Relaxed structures: Pm-3m HoHg(110) on P63mc AlN(11-20)

3 cells of HoHg(110) on 2 of AlN(11-20), with [1-10] along [0001]; the film is strained by −2.1% and −4.0% in the plane and +2.5% along its normal. The learned potential PET-MAD placed the film on the substrate, for up to three pairs of terminations. DFT then relaxed up to 6 Å on each side of the interface, with the rest of the substrate held and the rest of the film rigid, and the same atoms of each slab alone.

The interface (48 Al, 15 Hg, 15 Ho and 48 N atoms), relaxed in r2SCAN+rVV10:
126
Lattice="4.9718 0 0 0 10.7442 0 0 0 44.8" pbc="T T F"
N 3.107 0.896 7.151
N 0.623 4.478 7.152
N 3.107 6.269 7.151
N 0.623 9.85 7.152
Al 4.869 0.734 7.322
Al 2.385 4.64 7.319
Al 4.869 6.106 7.322
Al 2.385 10.012 7.319
Al 2.488 1.804 8.634
Al 0.001 3.568 8.633
Al 2.488 7.176 8.634
Al 0.001 8.94 8.633
N 0.591 1.79 8.671
N 3.077 3.582 8.67
N 0.591 7.162 8.671
N 3.077 8.954 8.67
N 3.063 0.905 10.227
Al 4.963 0.891 10.246
N 0.577 4.468 10.226
Al 2.478 4.482 10.245
N 3.063 6.277 10.227
Al 4.963 6.263 10.246
N 0.577 9.84 10.226
Al 2.478 9.854 10.245
N 0.582 1.79 11.779
Al 2.478 1.794 11.781
N 3.068 3.582 11.779
Al 4.963 3.579 11.781
N 0.582 7.162 11.779
Al 2.478 7.166 11.781
N 3.068 8.954 11.779
Al 4.963 8.951 11.781
N 3.066 0.895 13.328
Al 4.963 0.895 13.328
N 0.58 4.477 13.328
Al 2.478 4.477 13.328
N 3.066 6.267 13.328
Al 4.963 6.267 13.328
N 0.58 9.849 13.328
Al 2.478 9.849 13.328
N 0.58 1.791 14.879
Al 2.478 1.791 14.879
N 3.066 3.581 14.879
Al 4.963 3.581 14.879
N 0.58 7.163 14.879
Al 2.478 7.163 14.879
N 3.066 8.954 14.879
Al 4.963 8.954 14.879
N 3.066 0.895 16.429
Al 4.963 0.895 16.429
N 0.58 4.477 16.429
Al 2.478 4.477 16.429
N 3.066 6.267 16.429
Al 4.963 6.267 16.429
N 0.58 9.849 16.429
Al 2.478 9.849 16.429
N 0.58 1.791 17.98
Al 2.478 1.791 17.98
N 3.066 3.581 17.98
Al 4.963 3.581 17.98
N 0.58 7.163 17.98
Al 2.478 7.163 17.98
N 3.066 8.954 17.98
Al 4.963 8.954 17.98
N 3.07 0.892 19.526
Al 4.966 0.891 19.535
N 0.583 4.479 19.529
Al 2.48 4.477 19.526
N 3.072 6.269 19.523
Al 4.969 6.273 19.537
Al 2.481 9.849 19.539
N 0.582 9.844 19.55
N 0.583 1.776 21.087
Al 2.478 1.784 21.069
N 3.068 3.576 21.073
Al 4.967 3.575 21.075
N 0.597 7.18 21.079
Al 2.489 7.179 21.058
Al 0.001 8.965 21.125
N 3.072 8.966 21.104
N 3.09 0.864 22.62
N 0.59 4.512 22.602
Al 2.475 4.51 22.606
Al 0.032 6.29 22.649
N 3.113 6.276 22.579
Al 0.013 0.893 22.682
N 0.58 9.837 22.73
Al 2.477 9.824 22.677
Al 2.484 1.894 24.041
N 0.646 1.91 24.101
N 3.059 3.634 24.125
Al 4.912 3.612 24.113
Al 2.526 7.145 24.092
N 0.673 7.164 24.18
Al 4.951 8.885 24.309
N 3.055 8.955 24.266
Hg 4.591 5.781 26.016
Ho 2.487 10.415 25.964
Ho 2.375 3.752 26.269
Hg 4.736 1.729 26.551
Ho 2.102 7.268 26.957
Hg 4.969 9.453 27.048
Ho 4.845 4.287 28.763
Hg 2.351 9.643 29.092
Ho 4.836 0.732 29.31
Hg 2.341 2.455 29.336
Ho 4.803 7.719 29.419
Hg 2.353 5.849 29.489
Ho 2.354 0.488 31.93
Hg 4.84 2.279 31.93
Ho 2.354 4.069 31.93
Hg 4.84 5.86 31.93
Ho 2.354 7.651 31.93
Hg 4.84 9.441 31.93
Ho 4.841 0.485 34.546
Ho 4.841 4.067 34.546
Ho 4.841 7.648 34.546
Hg 2.355 2.285 34.839
Hg 2.355 5.866 34.839
Hg 2.355 9.447 34.839
Hg 4.835 2.287 37.204
Hg 4.835 5.868 37.204
Hg 4.835 9.449 37.204
Ho 2.35 0.496 37.476
Ho 2.35 4.077 37.476
Ho 2.35 7.658 37.476

The strained slab of Pm-3m HoHg(110) alone (15 Hg and 15 Ho atoms), relaxed in r2SCAN+rVV10:
30
Lattice="4.9718 0 0 0 10.7442 0 0 0 25.6" pbc="T T F"
Ho 2.688 0.517 7.502
Ho 2.688 4.099 7.502
Ho 2.688 7.68 7.502
Hg 0.202 2.308 7.652
Hg 0.202 5.889 7.652
Hg 0.202 9.471 7.652
Hg 2.688 2.308 10.085
Hg 2.688 5.889 10.086
Hg 2.688 9.471 10.086
Ho 0.202 0.517 10.22
Ho 0.202 4.099 10.221
Ho 0.202 7.68 10.22
Ho 2.688 0.516 12.795
Hg 0.202 2.307 12.795
Ho 2.688 4.098 12.795
Hg 0.202 5.889 12.795
Ho 2.688 7.679 12.795
Hg 0.202 9.47 12.795
Ho 0.204 0.514 15.411
Ho 0.204 4.095 15.411
Ho 0.204 7.677 15.411
Hg 2.689 2.313 15.703
Hg 2.689 5.895 15.703
Hg 2.689 9.476 15.703
Hg 0.198 2.315 18.069
Hg 0.198 5.896 18.069
Hg 0.198 9.478 18.069
Ho 2.684 0.524 18.341
Ho 2.684 4.106 18.341
Ho 2.684 7.687 18.341
